Relaxed structures from a DFT study of Al on Ga's site at the threading edge (a-type) dislocation in GaN (P63mc)

They can include metastable forms and reference structures, such as a clean host or a free molecule. Learned potentials proposed many of the starting structures, and made any amorphous part.

The defect in the dipole's cell (AlGa339N340, charge -1), relaxed in r2SCAN:
680
Lattice="27.1054 0 -0.0001 1.511 27.6512 -0.0001 0 0 10.3674" pbc="T T T"
Ga 7.867 4.75 -0.001
Ga 17.976 9.813 0.002
Ga 21.074 9.776 0.002
Ga 14.912 9.947 0.001
Ga 24.163 9.856 0.002
Ga 27.193 10.046 0.002
Ga 11.896 10.132 0.001
Ga 19.525 12.556 0.001
Ga 22.574 12.577 0.002
Ga 16.499 12.697 0.003
Ga 25.586 12.767 0.002
Ga 13.503 12.899 0.002
Ga 1.442 13.058 0.001
Ga 10.528 13.125 0.001
Ga 4.451 13.266 0
Ga 7.514 13.287 0.001
Ga 18.065 15.425 0.001
Ga 24.007 15.467 0.001
Ga 15.086 15.666 0.002
Ga 26.973 15.768 0.001
Ga 12.084 15.865 0.003
Ga 2.892 15.974 0.003
Ga 9.048 16.015 0.004
Ga 5.968 16.056 0.003
Ga 16.736 18.418 0.005
Ga 25.324 18.478 0.005
Ga 13.704 18.606 0.004
Ga 1.267 18.683 0.004
Ga 10.625 18.748 0.004
Ga 4.376 18.796 0.003
Ga 7.507 18.816 0.003
Ga 18.852 21.108 0
Ga 23.207 21.129 -0.001
Ga 12.341 21.448 -0.001
Ga 2.652 21.488 -0.001
Ga 9.118 21.542 0
Ga 5.891 21.558 0
Ga 21.031 23.696 0.003
Ga 17.528 23.894 0.002
Ga 24.543 23.912 0.002
Ga 15.942 26.66 -0.001
Ga 26.138 26.664 -0.001
N 17.977 9.82 1.947
N 21.077 9.782 1.946
N 24.169 9.862 1.946
N 14.906 9.958 1.948
N 11.878 10.148 1.946
N 27.21 10.056 1.944
N 3.035 10.377 1.925
N 8.943 10.42 1.926
N 5.988 10.651 1.902
N 19.527 12.563 1.937
N 22.572 12.584 1.937
N 16.504 12.708 1.944
N 25.581 12.777 1.941
N 13.509 12.918 1.946
N 1.435 13.068 1.939
N 10.533 13.138 1.94
N 4.438 13.294 1.932
N 7.526 13.315 1.932
N 21.037 15.293 1.863
N 18.048 15.431 1.934
N 24.022 15.473 1.933
N 15.085 15.685 1.945
N 26.972 15.782 1.942
N 12.089 15.881 1.945
N 2.885 15.99 1.941
N 9.058 16.032 1.943
N 5.969 16.069 1.942
N 19.573 18.106 1.911
N 22.487 18.123 1.91
N 16.693 18.44 1.942
N 25.364 18.496 1.94
N 13.685 18.621 1.946
N 1.284 18.694 1.944
N 4.382 18.8 1.947
N 7.51 18.82 1.947
N 10.623 18.757 1.947
N 18.589 21.15 1.929
N 23.463 21.17 1.929
N 15.492 21.298 1.949
N 26.578 21.339 1.948
N 19.521 1.533 1.962
N 16.192 1.589 1.963
N 22.857 1.576 1.963
N 12.819 1.747 1.962
N 26.249 1.727 1.962
N 2.558 1.91 1.965
N 9.423 1.925 1.965
N 5.994 2.087 1.972
N 17.882 4.281 1.958
N 21.164 4.267 1.958
N 24.471 4.338 1.959
N 14.587 4.375 1.96
N 0.728 4.497 1.962
N 11.244 4.538 1.963
N 4.165 4.708 1.97
N 7.82 4.728 1.971
N 19.524 7.013 1.954
N 22.733 7.034 1.954
N 16.323 7.078 1.954
N 25.954 7.147 1.954
N 13.121 7.216 1.956
N 2.091 7.363 1.952
N 9.893 7.416 1.953
N 5.211 7.798 1.952
N 6.78 7.809 1.953
N 12.316 21.446 1.952
N 2.677 21.481 1.952
N 5.898 21.549 1.953
N 9.114 21.536 1.953
N 21.03 23.636 1.979
N 17.512 23.883 1.967
N 24.557 23.897 1.966
N 14.136 24.061 1.96
N 27.955 24.079 1.959
N 4.197 24.221 1.959
N 10.808 24.209 1.959
N 7.507 24.267 1.959
N 19.35 26.461 1.968
N 22.714 26.46 1.968
N 15.94 26.637 1.963
N 26.14 26.635 1.963
N 2.441 26.812 1.962
N 12.555 26.814 1.962
N 5.83 26.966 1.964
N 9.18 26.967 1.964
Ga 19.915 19.932 2.496
Ga 22.141 19.948 2.495
Ga 17.85 0.673 2.589
Ga 21.192 0.671 2.589
Ga 14.472 0.826 2.59
Ga 24.584 0.823 2.59
Ga 0.887 1 2.591
Ga 11.085 1.004 2.591
Ga 4.307 1.171 2.589
Ga 7.68 1.173 2.589
Ga 16.217 3.438 2.59
Ga 19.52 3.38 2.59
Ga 22.83 3.422 2.59
Ga 12.882 3.588 2.59
Ga 26.184 3.564 2.591
Ga 2.481 3.75 2.595
Ga 9.499 3.768 2.594
Ga 5.995 3.966 2.595
Ga 17.908 6.123 2.592
Ga 21.135 6.107 2.592
Ga 14.686 6.217 2.591
Ga 24.373 6.176 2.591
Ga 0.527 6.332 2.59
Ga 11.45 6.377 2.59
Ga 3.817 6.529 2.592
Ga 8.175 6.552 2.593
Ga 19.519 8.85 2.595
Ga 16.402 8.918 2.595
Ga 22.649 8.87 2.595
Ga 25.756 8.982 2.596
Ga 13.324 9.058 2.596
Ga 1.699 9.186 2.597
Ga 10.292 9.246 2.597
Ga 4.61 9.552 2.59
Ga 7.378 9.569 2.59
Ga 21.057 11.609 2.594
Ga 17.981 11.652 2.596
Ga 24.13 11.693 2.595
Ga 14.946 11.8 2.595
Ga 27.151 11.896 2.594
Ga 11.947 11.998 2.594
Ga 3.007 12.197 2.593
Ga 8.973 12.241 2.593
Ga 5.988 12.406 2.593
Ga 19.521 14.383 2.58
Ga 22.565 14.404 2.58
Ga 16.502 14.54 2.594
Ga 25.58 14.607 2.593
Ga 13.526 14.766 2.593
Ga 1.436 14.899 2.593
Ga 10.53 14.97 2.594
Ga 4.446 15.098 2.595
Ga 7.507 15.12 2.595
Ga 21.036 17.08 2.565
Ga 18.057 17.249 2.589
Ga 24.013 17.29 2.589
Ga 15.131 17.532 2.593
Ga 26.936 17.619 2.593
Ga 12.116 17.719 2.593
Ga 2.86 17.813 2.594
Ga 5.952 17.891 2.594
Ga 9.052 17.857 2.594
Ga 16.983 20.264 2.588
Ga 25.08 20.313 2.587
Ga 13.859 20.454 2.587
Ga 28.22 20.519 2.587
Ga 4.306 20.629 2.589
Ga 10.692 20.589 2.589
Ga 7.504 20.651 2.59
Ga 19.159 22.912 2.59
Ga 22.904 22.93 2.59
Ga 15.763 23.12 2.584
Ga 26.316 23.157 2.584
Ga 2.561 23.312 2.587
Ga 12.434 23.28 2.587
Ga 5.864 23.385 2.588
Ga 9.144 23.373 2.588
Ga 21.031 25.543 2.586
Ga 17.599 25.718 2.589
Ga 24.471 25.73 2.589
Ga 14.206 25.896 2.589
Ga 27.884 25.911 2.589
Ga 4.166 26.063 2.589
Ga 7.505 26.112 2.588
Ga 10.837 26.053 2.589
N 17.912 6.129 4.545
N 21.128 6.115 4.545
N 14.711 6.219 4.544
N 24.348 6.183 4.544
N 0.446 6.325 4.54
N 11.535 6.366 4.541
N 3.561 6.492 4.521
N 8.438 6.513 4.522
N 19.516 8.845 4.539
N 16.404 8.909 4.539
N 22.643 8.865 4.538
N 13.342 9.044 4.538
N 25.74 8.971 4.536
N 1.661 9.168 4.532
N 10.334 9.225 4.534
N 4.539 9.54 4.503
N 7.453 9.557 4.503
N 17.97 11.634 4.535
N 21.056 11.597 4.534
N 24.139 11.676 4.534
N 14.939 11.784 4.537
N 27.157 11.882 4.534
N 11.943 11.979 4.537
N 3.003 12.193 4.525
N 8.979 12.235 4.526
N 5.989 12.372 4.514
N 19.503 14.352 4.514
N 22.585 14.372 4.514
N 16.495 14.528 4.533
N 25.589 14.596 4.531
N 13.518 14.747 4.538
N 1.443 14.888 4.533
N 10.523 14.958 4.535
N 4.452 15.082 4.53
N 7.5 15.103 4.53
N 21.038 17.01 4.483
N 18.084 17.244 4.519
N 23.991 17.286 4.518
N 15.149 17.517 4.538
N 26.92 17.608 4.536
N 12.12 17.707 4.54
N 2.855 17.804 4.538
N 9.049 17.847 4.539
N 5.948 17.884 4.538
N 20.247 19.854 4.546
N 21.815 19.864 4.545
N 17.133 20.248 4.545
N 24.934 20.301 4.544
N 13.905 20.449 4.547
N 28.177 20.518 4.546
N 4.293 20.632 4.545
N 10.703 20.588 4.546
N 7.502 20.653 4.545
N 17.846 0.697 4.556
N 21.195 0.698 4.556
N 14.472 0.85 4.554
N 24.583 0.851 4.554
N 0.885 1.028 4.555
N 11.087 1.028 4.556
N 4.311 1.204 4.56
N 7.676 1.204 4.56
N 19.519 3.398 4.551
N 22.828 3.443 4.551
N 16.218 3.455 4.551
N 12.89 3.604 4.552
N 26.175 3.585 4.551
N 2.467 3.766 4.559
N 9.515 3.781 4.559
N 5.995 4.028 4.571
N 19.206 22.935 4.563
N 22.86 22.954 4.562
N 15.782 23.127 4.554
N 26.297 23.167 4.553
N 2.554 23.327 4.551
N 12.439 23.291 4.552
N 5.862 23.398 4.55
N 9.144 23.384 4.55
N 21.031 25.576 4.563
N 17.604 25.738 4.557
N 24.467 25.754 4.556
N 14.208 25.917 4.554
N 27.881 25.937 4.554
N 4.168 26.089 4.554
N 7.505 26.132 4.554
N 10.834 26.075 4.555
Ga 4.884 7.713 5.087
Ga 7.111 7.73 5.087
Ga 16.189 1.612 5.18
Ga 19.52 1.553 5.18
Ga 22.859 1.602 5.181
Ga 12.82 1.768 5.181
Ga 26.246 1.753 5.181
Ga 2.554 1.934 5.181
Ga 9.427 1.945 5.181
Ga 5.995 2.121 5.178
Ga 17.882 4.292 5.18
Ga 21.162 4.28 5.18
Ga 14.593 4.385 5.179
Ga 24.464 4.353 5.179
Ga 0.709 4.508 5.176
Ga 11.264 4.544 5.176
Ga 4.12 4.732 5.183
Ga 7.867 4.75 5.183
Ga 19.522 7.014 5.182
Ga 22.719 7.036 5.181
Ga 16.334 7.077 5.181
Ga 25.909 7.146 5.18
Ga 13.167 7.211 5.179
Ga 1.945 7.351 5.18
Ga 10.043 7.401 5.18
Ga 17.974 9.81 5.186
Ga 21.074 9.775 5.185
Ga 14.911 9.946 5.185
Ga 24.164 9.853 5.186
Ga 27.194 10.045 5.185
Ga 11.896 10.132 5.185
Ga 3.012 10.375 5.18
Ga 8.969 10.416 5.18
Ga 5.99 10.574 5.169
Ga 19.52 12.549 5.186
Ga 22.579 12.571 5.186
Ga 16.497 12.696 5.186
Ga 25.588 12.766 5.185
Ga 13.502 12.899 5.185
Ga 1.443 13.058 5.184
Ga 10.527 13.125 5.185
Ga 4.451 13.266 5.184
Ga 7.514 13.287 5.184
Ga 21.038 15.259 5.184
Ga 18.057 15.423 5.184
Ga 24.015 15.465 5.184
Ga 15.081 15.667 5.186
Ga 26.978 15.768 5.185
Ga 12.082 15.865 5.187
Ga 2.894 15.974 5.187
Ga 9.047 16.016 5.187
Ga 5.968 16.056 5.187
Ga 19.651 18.091 5.181
Ga 22.413 18.108 5.181
Ga 16.735 18.418 5.188
Ga 25.325 18.478 5.188
Ga 13.703 18.607 5.188
Ga 1.268 18.684 5.188
Ga 10.625 18.748 5.187
Ga 4.376 18.796 5.187
Ga 7.507 18.816 5.187
Ga 18.851 21.111 5.184
Ga 23.208 21.133 5.183
Ga 15.577 21.287 5.182
Ga 26.497 21.333 5.182
Ga 12.34 21.448 5.183
Ga 2.652 21.488 5.183
Ga 9.118 21.542 5.184
Ga 5.891 21.558 5.183
Ga 21.031 23.697 5.187
Ga 17.527 23.895 5.186
Ga 24.543 23.913 5.186
Ga 14.145 24.076 5.182
Ga 27.946 24.1 5.182
Ga 4.195 24.243 5.182
Ga 10.809 24.227 5.182
Ga 7.506 24.285 5.182
Ga 19.346 26.491 5.18
Ga 22.718 26.493 5.18
Ga 15.942 26.661 5.183
Ga 26.138 26.664 5.183
Ga 2.441 26.841 5.182
Ga 12.555 26.838 5.182
Ga 5.833 26.993 5.181
Ga 9.176 26.992 5.181
N 19.521 1.533 7.145
N 16.192 1.589 7.147
N 22.857 1.576 7.146
N 12.819 1.747 7.146
N 26.249 1.727 7.146
N 2.558 1.91 7.149
N 9.423 1.925 7.149
N 17.882 4.281 7.142
N 21.164 4.267 7.142
N 24.471 4.338 7.143
N 14.587 4.375 7.144
N 0.728 4.497 7.146
N 11.244 4.538 7.146
N 19.524 7.013 7.137
N 22.733 7.034 7.137
N 16.323 7.078 7.138
N 25.954 7.148 7.138
N 13.121 7.216 7.139
N 2.091 7.363 7.136
N 9.893 7.416 7.137
N 5.211 7.798 7.136
N 6.78 7.809 7.136
N 17.978 9.82 7.131
N 21.077 9.783 7.129
N 24.169 9.863 7.13
N 14.907 9.958 7.132
N 11.878 10.148 7.13
N 27.21 10.056 7.128
N 3.035 10.377 7.109
N 8.943 10.42 7.109
N 5.988 10.651 7.086
N 19.526 12.567 7.123
N 22.572 12.588 7.123
N 16.503 12.707 7.127
N 25.582 12.776 7.124
N 13.509 12.918 7.13
N 1.435 13.068 7.122
N 10.533 13.138 7.124
N 4.438 13.294 7.115
N 7.526 13.315 7.116
N 21.037 15.294 7.101
N 18.051 15.428 7.119
N 24.019 15.469 7.117
N 15.086 15.686 7.13
N 26.971 15.782 7.126
N 12.089 15.881 7.129
N 2.885 15.99 7.125
N 9.058 16.032 7.126
N 5.969 16.069 7.126
N 19.576 18.104 7.096
N 22.484 18.12 7.096
N 16.693 18.439 7.125
N 25.363 18.496 7.123
N 13.685 18.621 7.13
N 1.284 18.694 7.128
N 4.382 18.8 7.13
N 7.51 18.82 7.131
N 10.623 18.757 7.131
N 18.588 21.15 7.114
N 23.464 21.17 7.113
N 15.492 21.298 7.133
N 26.578 21.339 7.132
N 12.316 21.446 7.136
N 2.677 21.481 7.135
N 5.898 21.549 7.137
N 9.114 21.536 7.137
N 14.136 24.061 7.143
N 27.955 24.079 7.143
N 4.197 24.221 7.143
N 10.808 24.209 7.143
N 7.507 24.267 7.143
N 15.94 26.637 7.147
N 26.14 26.635 7.147
N 2.441 26.812 7.145
N 12.555 26.814 7.146
N 5.83 26.966 7.148
N 9.18 26.967 7.148
N 5.994 2.087 7.155
N 4.165 4.708 7.154
N 7.82 4.728 7.155
N 21.03 23.636 7.163
N 17.512 23.883 7.151
N 24.557 23.897 7.15
N 19.35 26.461 7.151
N 22.714 26.46 7.151
Ga 19.915 19.932 7.678
Ga 22.141 19.948 7.677
Ga 17.85 0.673 7.773
Ga 21.192 0.671 7.773
Ga 14.472 0.826 7.774
Ga 24.584 0.823 7.774
Ga 0.887 1 7.775
Ga 11.085 1.004 7.775
Ga 4.307 1.171 7.773
Ga 7.68 1.173 7.772
Ga 16.217 3.438 7.774
Ga 19.52 3.38 7.774
Ga 22.83 3.422 7.774
Ga 12.882 3.588 7.774
Ga 26.184 3.564 7.774
Ga 2.481 3.75 7.778
Ga 9.499 3.768 7.778
Ga 5.995 3.966 7.779
Ga 17.908 6.123 7.776
Ga 21.135 6.107 7.775
Ga 14.686 6.217 7.775
Ga 24.373 6.176 7.775
Ga 0.527 6.332 7.774
Ga 11.45 6.377 7.774
Ga 3.817 6.529 7.776
Ga 8.175 6.552 7.776
Ga 19.52 8.85 7.779
Ga 16.402 8.918 7.779
Ga 22.649 8.87 7.779
Ga 25.756 8.982 7.78
Ga 13.324 9.058 7.779
Ga 1.7 9.186 7.781
Ga 10.292 9.246 7.78
Ga 4.61 9.552 7.774
Ga 7.378 9.569 7.774
Ga 21.057 11.61 7.777
Ga 17.98 11.652 7.779
Ga 24.13 11.693 7.778
Ga 14.945 11.8 7.779
Ga 27.151 11.896 7.777
Ga 11.947 11.998 7.777
Ga 3.007 12.197 7.777
Ga 8.973 12.241 7.777
Ga 5.988 12.406 7.777
Ga 19.516 14.381 7.785
Ga 22.57 14.401 7.784
Ga 16.501 14.539 7.776
Ga 25.58 14.606 7.775
Ga 13.526 14.766 7.777
Ga 1.436 14.898 7.777
Ga 10.53 14.97 7.777
Ga 4.446 15.098 7.779
Ga 7.507 15.12 7.779
Ga 21.036 17.086 7.772
Ga 18.057 17.248 7.77
Ga 24.014 17.288 7.77
Ga 15.131 17.533 7.777
Ga 26.936 17.619 7.777
Ga 12.116 17.719 7.777
Ga 2.86 17.813 7.778
Ga 5.952 17.891 7.778
Ga 9.052 17.857 7.778
Ga 16.983 20.263 7.772
Ga 25.08 20.312 7.771
Ga 13.859 20.454 7.771
Ga 28.221 20.519 7.771
Ga 4.306 20.629 7.773
Ga 10.692 20.589 7.773
Ga 7.504 20.651 7.774
Ga 19.159 22.912 7.775
Ga 22.904 22.93 7.774
Ga 15.763 23.12 7.768
Ga 26.316 23.156 7.768
Ga 2.561 23.312 7.771
Ga 12.434 23.28 7.77
Ga 5.864 23.385 7.772
Ga 9.144 23.373 7.772
Ga 21.031 25.543 7.77
Ga 17.599 25.718 7.773
Ga 24.471 25.73 7.773
Ga 14.206 25.896 7.773
Ga 27.884 25.911 7.773
Ga 4.166 26.063 7.772
Ga 7.505 26.112 7.772
Ga 10.837 26.053 7.772
N 17.846 0.697 9.74
N 21.195 0.698 9.74
N 14.472 0.85 9.738
N 24.583 0.851 9.737
N 0.885 1.028 9.739
N 11.087 1.028 9.739
N 4.311 1.204 9.744
N 7.676 1.204 9.744
N 19.519 3.398 9.735
N 22.828 3.443 9.735
N 16.218 3.455 9.735
N 12.891 3.604 9.735
N 26.175 3.585 9.735
N 2.467 3.766 9.742
N 9.515 3.781 9.743
N 17.912 6.13 9.729
N 21.128 6.116 9.729
N 14.711 6.22 9.728
N 24.348 6.184 9.727
N 0.446 6.326 9.724
N 11.535 6.367 9.725
N 3.56 6.492 9.705
N 8.438 6.513 9.706
N 19.516 8.846 9.723
N 16.406 8.911 9.723
N 22.643 8.866 9.722
N 13.342 9.044 9.722
N 25.739 8.973 9.72
N 1.661 9.169 9.716
N 10.334 9.225 9.717
N 4.539 9.54 9.686
N 7.453 9.557 9.687
N 17.974 11.64 9.718
N 21.056 11.597 9.716
N 24.134 11.682 9.717
N 14.941 11.785 9.721
N 27.155 11.883 9.718
N 11.944 11.98 9.721
N 3.003 12.193 9.708
N 8.98 12.235 9.709
N 5.989 12.372 9.697
N 19.542 14.373 9.722
N 22.546 14.393 9.721
N 16.504 14.529 9.716
N 25.58 14.597 9.714
N 13.522 14.747 9.722
N 1.44 14.888 9.716
N 10.525 14.958 9.719
N 4.451 15.082 9.714
N 7.5 15.103 9.714
N 21.038 16.973 9.695
N 18.084 17.245 9.699
N 23.99 17.287 9.699
N 15.15 17.516 9.722
N 26.919 17.608 9.72
N 12.121 17.707 9.724
N 2.855 17.804 9.721
N 9.049 17.847 9.723
N 5.948 17.883 9.722
N 20.245 19.846 9.728
N 21.813 19.856 9.727
N 17.133 20.248 9.729
N 24.934 20.301 9.727
N 13.905 20.448 9.731
N 28.176 20.517 9.73
N 4.293 20.631 9.729
N 10.703 20.587 9.73
N 7.502 20.653 9.729
N 19.207 22.932 9.747
N 22.859 22.951 9.746
N 15.782 23.127 9.738
N 26.297 23.167 9.737
N 2.554 23.327 9.735
N 12.439 23.29 9.735
N 5.862 23.398 9.734
N 9.144 23.384 9.734
N 21.031 25.576 9.747
N 17.604 25.738 9.741
N 24.466 25.753 9.74
N 14.208 25.917 9.738
N 27.881 25.937 9.737
N 4.168 26.089 9.738
N 7.505 26.132 9.737
N 10.834 26.075 9.738
N 5.995 4.028 9.755
Ga 4.884 7.713 10.271
Ga 7.111 7.73 10.271
Ga 16.189 1.612 10.364
Ga 19.52 1.553 10.364
Ga 22.859 1.602 10.364
Ga 12.821 1.768 10.365
Ga 26.246 1.753 10.365
Ga 2.554 1.934 10.365
Ga 9.427 1.946 10.365
Ga 5.995 2.121 10.362
Ga 17.882 4.293 10.364
Ga 21.162 4.28 10.364
Ga 14.593 4.386 10.362
Ga 24.464 4.353 10.363
Ga 0.708 4.508 10.36
Ga 11.264 4.544 10.36
Ga 4.12 4.732 10.366
Ga 19.522 7.015 10.366
Ga 22.719 7.037 10.365
Ga 16.335 7.078 10.365
Ga 25.909 7.147 10.363
Ga 13.167 7.211 10.362
Ga 1.945 7.351 10.363
Ga 10.043 7.401 10.363
Ga 3.012 10.375 10.364
Ga 8.969 10.416 10.364
Ga 5.99 10.575 10.353
Al 21.039 15.26 10.357
Ga 19.653 18.084 10.365
Ga 22.411 18.1 10.365
Ga 15.577 21.287 10.366
Ga 26.497 21.333 10.366
Ga 14.145 24.076 10.366
Ga 27.946 24.1 10.366
Ga 4.195 24.242 10.365
Ga 10.809 24.227 10.365
Ga 7.506 24.285 10.366
Ga 19.346 26.491 10.364
Ga 22.718 26.493 10.364
Ga 2.441 26.841 10.366
Ga 12.555 26.838 10.366
Ga 5.833 26.993 10.364
Ga 9.176 26.992 10.364
